Relaxed structures from a DFT study of Pt(PF3) adsorbed on Si-terminated PtSi(011) (axes b < a < c)

They can include metastable forms and reference structures, such as a clean host or a free molecule. Learned potentials proposed many of the starting structures, and made any amorphous part.

A slab (F3PPt49Si48), relaxed in rev-vdW-DF2 with the first 48 atoms held:
101
Lattice="13.2958 0 0 -5.9615 11.8844 0 0 0 25" pbc="T T F"
Si 6.135 1.099 6
Si 12.101 1.52 6
Si 1.321 4.07 6
Si 7.286 4.491 6
Si -3.494 7.041 6
Si 2.472 7.462 6
Si 4.988 10.012 6
Si -2.342 10.433 6
Pt 3.877 0.831 6.859
Pt 8.06 2.352 6.859
Pt -0.938 3.802 6.859
Pt 3.245 5.323 6.859
Pt 7.544 6.773 6.859
Pt -1.569 8.294 6.859
Pt 2.729 9.744 6.859
Pt 6.912 11.265 6.859
Pt 10.164 0.376 7.21
Pt 1.167 1.826 7.21
Pt 5.35 3.347 7.21
Pt 9.648 4.797 7.21
Pt 0.535 6.318 7.21
Pt 4.834 7.768 7.21
Pt -4.279 9.289 7.21
Pt 0.019 10.739 7.21
Si 7.906 0.108 8.069
Si 10.422 2.658 8.069
Si 3.091 3.079 8.069
Si 5.607 5.629 8.069
Si -1.723 6.051 8.069
Si 0.793 8.601 8.069
Si 6.758 9.022 8.069
Si -4.021 11.572 8.069
Si 4.608 0.151 9.099
Si 7.124 2.701 9.099
Si -0.206 3.122 9.099
Si 2.31 5.672 9.099
Si 8.275 6.093 9.099
Si -2.505 8.643 9.099
Si 3.461 9.065 9.099
Si 5.977 11.615 9.099
Pt 0.567 0.984 9.958
Pt 4.866 2.433 9.958
Pt 9.049 3.955 9.958
Pt 0.051 5.405 9.958
Pt 4.234 6.926 9.958
Pt 8.533 8.376 9.958
Pt -0.58 9.897 9.958
Pt 3.719 11.347 9.958
Pt 6.948 0.475 10.266
Pt 11.175 1.971 10.267
Pt 2.136 3.437 10.257
Pt 6.36 4.928 10.277
Pt -2.676 6.415 10.265
Pt 1.545 7.916 10.262
Pt 5.802 9.384 10.277
Pt -3.268 10.884 10.263
Si 2.845 1.297 11.12
Si 8.943 1.639 11.124
Si -1.967 4.272 11.121
Si 4.112 4.636 11.08
Si 6.521 7.241 11.114
Si -0.686 7.582 11.119
Si 1.696 10.218 11.121
Si 7.796 10.556 11.12
Si -0.433 1.222 12.293
Si 5.544 1.655 12.302
Si 8.052 4.205 12.272
Si 0.715 4.618 12.281
Si 3.228 7.169 12.292
Si 9.217 7.609 12.285
Si -1.568 10.144 12.285
Si 4.384 10.567 12.287
Pt 10.541 0.991 13.048
Pt 5.738 3.984 12.994
Pt 10.031 5.407 13.038
Pt 0.895 6.944 13.041
Pt -3.893 9.917 13.039
Pt 1.547 2.416 13.071
Pt 2.994 4.883 13.128
Pt 5.206 8.372 13.074
Pt 0.404 11.35 13.059
Pt 3.588 0.431 13.212
Pt 7.847 1.91 13.206
Pt -1.23 3.406 13.205
Pt 7.277 6.399 13.195
Pt -1.794 7.856 13.201
Pt 2.434 9.35 13.201
Pt 6.682 10.808 13.198
Si 1.283 0.163 14.165
Si 3.755 2.678 14.192
Si 9.783 3.156 14.164
Si -0.992 5.701 14.161
Si 5.015 6.185 14.154
Si 7.51 8.681 14.176
Si 0.152 9.089 14.168
Si 2.676 11.641 14.173
Pt 4.709 4.324 15.528
P 3.97 4.589 17.549
F 2.533 5.206 17.707
F 3.789 3.342 18.489
F 4.74 5.524 18.552

A slab (F3PPt49Si48), relaxed in rev-vdW-DF2 with the first 48 atoms held:
101
Lattice="13.2958 0 0 -5.9615 11.8844 0 0 0 25" pbc="T T F"
Si 6.135 1.099 6
Si 12.101 1.52 6
Si 1.321 4.07 6
Si 7.286 4.491 6
Si -3.494 7.041 6
Si 2.472 7.462 6
Si 4.988 10.012 6
Si -2.342 10.433 6
Pt 3.877 0.831 6.859
Pt 8.06 2.352 6.859
Pt -0.938 3.802 6.859
Pt 3.245 5.323 6.859
Pt 7.544 6.773 6.859
Pt -1.569 8.294 6.859
Pt 2.729 9.744 6.859
Pt 6.912 11.265 6.859
Pt 10.164 0.376 7.21
Pt 1.167 1.826 7.21
Pt 5.35 3.347 7.21
Pt 9.648 4.797 7.21
Pt 0.535 6.318 7.21
Pt 4.834 7.768 7.21
Pt -4.279 9.289 7.21
Pt 0.019 10.739 7.21
Si 7.906 0.108 8.069
Si 10.422 2.658 8.069
Si 3.091 3.079 8.069
Si 5.607 5.629 8.069
Si -1.723 6.051 8.069
Si 0.793 8.601 8.069
Si 6.758 9.022 8.069
Si -4.021 11.572 8.069
Si 4.608 0.151 9.099
Si 7.124 2.701 9.099
Si -0.206 3.122 9.099
Si 2.31 5.672 9.099
Si 8.275 6.093 9.099
Si -2.505 8.643 9.099
Si 3.461 9.065 9.099
Si 5.977 11.615 9.099
Pt 0.567 0.984 9.958
Pt 4.866 2.433 9.958
Pt 9.049 3.955 9.958
Pt 0.051 5.405 9.958
Pt 4.234 6.926 9.958
Pt 8.533 8.376 9.958
Pt -0.58 9.897 9.958
Pt 3.719 11.347 9.958
Pt 6.95 0.47 10.277
Pt 11.175 1.971 10.263
Pt 2.134 3.446 10.266
Pt 6.361 4.942 10.267
Pt -2.679 6.408 10.257
Pt 1.546 7.899 10.277
Pt 5.806 9.386 10.265
Pt -3.27 10.887 10.262
Si 2.844 1.305 11.121
Si 8.943 1.643 11.12
Si -1.969 4.268 11.12
Si 4.129 4.61 11.124
Si 6.515 7.243 11.121
Si -0.703 7.607 11.081
Si 1.707 10.212 11.114
Si 7.795 10.553 11.119
Si -0.421 1.231 12.285
Si 5.532 1.654 12.287
Si 8.049 4.194 12.293
Si 0.73 4.626 12.302
Si 3.239 7.176 12.272
Si 9.198 7.589 12.281
Si -1.585 10.14 12.292
Si 4.402 10.58 12.285
Pt 10.55 1.003 13.039
Pt 5.727 3.962 13.048
Pt 0.924 6.955 12.992
Pt 5.217 8.378 13.038
Pt -3.918 9.914 13.041
Pt 1.552 2.436 13.059
Pt 10.03 5.388 13.071
Pt -1.819 7.854 13.13
Pt 0.392 11.344 13.074
Pt 3.582 0.437 13.2
Pt 7.83 1.895 13.198
Pt -1.226 3.402 13.213
Pt 3.033 4.881 13.206
Pt 7.252 6.377 13.205
Pt 2.463 9.37 13.195
Pt 6.688 10.827 13.201
Si 1.3 0.175 14.168
Si 3.824 2.728 14.172
Si 9.765 3.134 14.165
Si -1.057 5.649 14.193
Si 4.969 6.127 14.164
Si 7.49 8.672 14.161
Si 0.201 9.156 14.154
Si 2.696 11.652 14.176
Pt -0.096 7.292 15.527
P -0.818 7.551 17.555
F -2.272 8.12 17.729
F -0.942 6.306 18.509
F -0.066 8.52 18.539

A slab (F3PPt49Si48), relaxed in rev-vdW-DF2 with the first 48 atoms held:
101
Lattice="13.2958 0 0 -5.9615 11.8844 0 0 0 25" pbc="T T F"
Si 6.135 1.099 6
Si 12.101 1.52 6
Si 1.321 4.07 6
Si 7.286 4.491 6
Si -3.494 7.041 6
Si 2.472 7.462 6
Si 4.988 10.012 6
Si -2.342 10.433 6
Pt 3.877 0.831 6.859
Pt 8.06 2.352 6.859
Pt -0.938 3.802 6.859
Pt 3.245 5.323 6.859
Pt 7.544 6.773 6.859
Pt -1.569 8.294 6.859
Pt 2.729 9.744 6.859
Pt 6.912 11.265 6.859
Pt 10.164 0.376 7.21
Pt 1.167 1.826 7.21
Pt 5.35 3.347 7.21
Pt 9.648 4.797 7.21
Pt 0.535 6.318 7.21
Pt 4.834 7.768 7.21
Pt -4.279 9.289 7.21
Pt 0.019 10.739 7.21
Si 7.906 0.108 8.069
Si 10.422 2.658 8.069
Si 3.091 3.079 8.069
Si 5.607 5.629 8.069
Si -1.723 6.051 8.069
Si 0.793 8.601 8.069
Si 6.758 9.022 8.069
Si -4.021 11.572 8.069
Si 4.608 0.151 9.099
Si 7.124 2.701 9.099
Si -0.206 3.122 9.099
Si 2.31 5.672 9.099
Si 8.275 6.093 9.099
Si -2.505 8.643 9.099
Si 3.461 9.065 9.099
Si 5.977 11.615 9.099
Pt 0.567 0.984 9.958
Pt 4.866 2.433 9.958
Pt 9.049 3.955 9.958
Pt 0.051 5.405 9.958
Pt 4.234 6.926 9.958
Pt 8.533 8.376 9.958
Pt -0.58 9.897 9.958
Pt 3.719 11.347 9.958
Pt 6.941 0.467 10.277
Pt 11.174 1.966 10.277
Pt 2.139 3.445 10.267
Pt 6.36 4.941 10.265
Pt -2.675 6.416 10.263
Pt 1.541 7.907 10.257
Pt 5.809 9.386 10.262
Pt -3.264 10.88 10.265
Si 2.843 1.301 11.124
Si 8.937 1.648 11.114
Si -1.968 4.274 11.12
Si 4.127 4.615 11.121
Si 6.512 7.243 11.119
Si -0.69 7.582 11.12
Si 1.727 10.211 11.081
Si 7.799 10.555 11.121
Si -0.429 1.229 12.287
Si 5.536 1.655 12.272
Si 8.057 4.222 12.284
Si 0.713 4.618 12.293
Si 3.233 7.167 12.281
Si 9.197 7.604 12.285
Si -1.58 10.154 12.302
Si 4.387 10.557 12.292
Pt 1.547 2.438 13.048
Pt 5.723 3.963 13.038
Pt 10.036 5.424 13.039
Pt 5.231 8.371 13.041
Pt 0.414 11.373 12.993
Pt 10.537 0.98 13.074
Pt 0.892 6.923 13.071
Pt 2.448 9.323 13.129
Pt -3.906 9.907 13.059
Pt 3.577 0.443 13.206
Pt 7.845 1.946 13.195
Pt -1.244 3.391 13.198
Pt 3.022 4.884 13.205
Pt 7.253 6.376 13.201
Pt -1.797 7.857 13.212
Pt 6.692 10.825 13.201
Si 1.297 0.184 14.172
Si 3.822 2.732 14.164
Si 9.78 3.177 14.176
Si -1.003 5.677 14.164
Si 4.966 6.127 14.161
Si 7.482 8.668 14.168
Si 0.136 9.014 14.192
Si 2.705 11.712 14.154
Pt 1.176 10.607 15.528
P 1.737 10.074 17.553
F 2.93 9.064 17.721
F 0.698 9.362 18.494
F 2.227 11.187 18.551

A slab (F3PPt49Si48), relaxed in rev-vdW-DF2 with the first 48 atoms held:
101
Lattice="13.2958 0 0 -5.9615 11.8844 0 0 0 25" pbc="T T F"
Si 6.135 1.099 6
Si 12.101 1.52 6
Si 1.321 4.07 6
Si 7.286 4.491 6
Si -3.494 7.041 6
Si 2.472 7.462 6
Si 4.988 10.012 6
Si -2.342 10.433 6
Pt 3.877 0.831 6.859
Pt 8.06 2.352 6.859
Pt -0.938 3.802 6.859
Pt 3.245 5.323 6.859
Pt 7.544 6.773 6.859
Pt -1.569 8.294 6.859
Pt 2.729 9.744 6.859
Pt 6.912 11.265 6.859
Pt 10.164 0.376 7.21
Pt 1.167 1.826 7.21
Pt 5.35 3.347 7.21
Pt 9.648 4.797 7.21
Pt 0.535 6.318 7.21
Pt 4.834 7.768 7.21
Pt -4.279 9.289 7.21
Pt 0.019 10.739 7.21
Si 7.906 0.108 8.069
Si 10.422 2.658 8.069
Si 3.091 3.079 8.069
Si 5.607 5.629 8.069
Si -1.723 6.051 8.069
Si 0.793 8.601 8.069
Si 6.758 9.022 8.069
Si -4.021 11.572 8.069
Si 4.608 0.151 9.099
Si 7.124 2.701 9.099
Si -0.206 3.122 9.099
Si 2.31 5.672 9.099
Si 8.275 6.093 9.099
Si -2.505 8.643 9.099
Si 3.461 9.065 9.099
Si 5.977 11.615 9.099
Pt 0.567 0.984 9.958
Pt 4.866 2.433 9.958
Pt 9.049 3.955 9.958
Pt 0.051 5.405 9.958
Pt 4.234 6.926 9.958
Pt 8.533 8.376 9.958
Pt -0.58 9.897 9.958
Pt 3.719 11.347 9.958
Pt 6.95 0.466 10.258
Pt 11.175 1.957 10.277
Pt 2.139 3.444 10.265
Pt 6.359 4.944 10.262
Pt -2.679 6.413 10.278
Pt 1.546 7.913 10.263
Pt 5.801 9.389 10.266
Pt -3.268 10.885 10.267
Si 2.848 1.301 11.121
Si 8.926 1.665 11.081
Si -1.961 4.27 11.114
Si 4.128 4.611 11.119
Si 6.511 7.247 11.121
Si -0.686 7.585 11.12
Si 1.698 10.21 11.12
Si 7.796 10.552 11.124
Si -0.429 1.234 12.272
Si 5.531 1.647 12.281
Si 8.043 4.198 12.292
Si 0.735 4.638 12.284
Si 3.246 7.173 12.284
Si 9.199 7.596 12.287
Si -1.58 10.136 12.293
Si 4.398 10.568 12.302
Pt 10.553 1.013 12.992
Pt 1.55 2.436 13.038
Pt 5.71 3.972 13.041
Pt 0.922 6.945 13.039
Pt -3.902 9.904 13.048
Pt 7.81 1.912 13.13
Pt 10.021 5.401 13.074
Pt 5.219 8.378 13.059
Pt 0.401 11.33 13.071
Pt 3.585 0.435 13.205
Pt -1.204 3.427 13.195
Pt 3.021 4.885 13.201
Pt 7.249 6.379 13.2
Pt -1.799 7.837 13.198
Pt 2.441 9.344 13.212
Pt 6.7 10.823 13.206
Si 1.302 0.185 14.164
Si 3.823 2.73 14.161
Si 9.83 3.213 14.155
Si -0.971 5.709 14.176
Si 4.967 6.118 14.168
Si 7.491 8.67 14.172
Si 0.137 9.076 14.165
Si 2.609 11.591 14.192
Pt 9.533 1.348 15.527
P 8.818 1.602 17.558
F 7.372 2.19 17.74
F 8.679 0.352 18.503
F 9.586 2.553 18.547

A slab (F3PPt49Si48), relaxed in rev-vdW-DF2 with the first 48 atoms held:
101
Lattice="13.2958 0 0 -5.9615 11.8844 0 0 0 25" pbc="T T F"
Si 6.135 1.099 6
Si 12.101 1.52 6
Si 1.321 4.07 6
Si 7.286 4.491 6
Si -3.494 7.041 6
Si 2.472 7.462 6
Si 4.988 10.012 6
Si -2.342 10.433 6
Pt 3.877 0.831 6.859
Pt 8.06 2.352 6.859
Pt -0.938 3.802 6.859
Pt 3.245 5.323 6.859
Pt 7.544 6.773 6.859
Pt -1.569 8.294 6.859
Pt 2.729 9.744 6.859
Pt 6.912 11.265 6.859
Pt 10.164 0.376 7.21
Pt 1.167 1.826 7.21
Pt 5.35 3.347 7.21
Pt 9.648 4.797 7.21
Pt 0.535 6.318 7.21
Pt 4.834 7.768 7.21
Pt -4.279 9.289 7.21
Pt 0.019 10.739 7.21
Si 7.906 0.108 8.069
Si 10.422 2.658 8.069
Si 3.091 3.079 8.069
Si 5.607 5.629 8.069
Si -1.723 6.051 8.069
Si 0.793 8.601 8.069
Si 6.758 9.022 8.069
Si -4.021 11.572 8.069
Si 4.608 0.151 9.099
Si 7.124 2.701 9.099
Si -0.206 3.122 9.099
Si 2.31 5.672 9.099
Si 8.275 6.093 9.099
Si -2.505 8.643 9.099
Si 3.461 9.065 9.099
Si 5.977 11.615 9.099
Pt 0.567 0.984 9.958
Pt 4.866 2.433 9.958
Pt 9.049 3.955 9.958
Pt 0.051 5.405 9.958
Pt 4.234 6.926 9.958
Pt 8.533 8.376 9.958
Pt -0.58 9.897 9.958
Pt 3.719 11.347 9.958
Pt 6.949 0.47 10.277
Pt 11.175 1.971 10.263
Pt 2.134 3.447 10.266
Pt 6.361 4.942 10.267
Pt -2.679 6.408 10.257
Pt 1.546 7.899 10.277
Pt 5.806 9.386 10.265
Pt -3.27 10.887 10.262
Si 2.844 1.305 11.121
Si 8.943 1.643 11.12
Si -1.969 4.268 11.12
Si 4.129 4.61 11.124
Si 6.515 7.243 11.121
Si -0.703 7.607 11.081
Si 1.707 10.212 11.114
Si 7.795 10.553 11.119
Si -0.421 1.231 12.284
Si 5.532 1.654 12.287
Si 8.049 4.193 12.293
Si 0.73 4.626 12.302
Si 3.238 7.176 12.272
Si 9.197 7.589 12.281
Si -1.586 10.14 12.292
Si 4.402 10.58 12.284
Pt 10.55 1.003 13.039
Pt 5.727 3.962 13.048
Pt 0.924 6.955 12.993
Pt 5.217 8.378 13.038
Pt -3.919 9.914 13.041
Pt 1.552 2.436 13.059
Pt 10.029 5.387 13.071
Pt -1.82 7.854 13.129
Pt 0.392 11.343 13.074
Pt 3.582 0.437 13.201
Pt 7.83 1.894 13.198
Pt -1.226 3.402 13.212
Pt 3.033 4.881 13.206
Pt 7.252 6.377 13.205
Pt 2.462 9.37 13.195
Pt 6.688 10.827 13.201
Si 1.3 0.175 14.168
Si 3.824 2.728 14.173
Si 9.765 3.134 14.165
Si -1.058 5.649 14.192
Si 4.969 6.127 14.164
Si 7.49 8.672 14.161
Si 0.201 9.156 14.155
Si 2.696 11.651 14.176
Pt -0.1 7.292 15.528
P -0.823 7.546 17.556
F -2.277 8.114 17.731
F -0.946 6.299 18.506
F -0.071 8.512 18.542
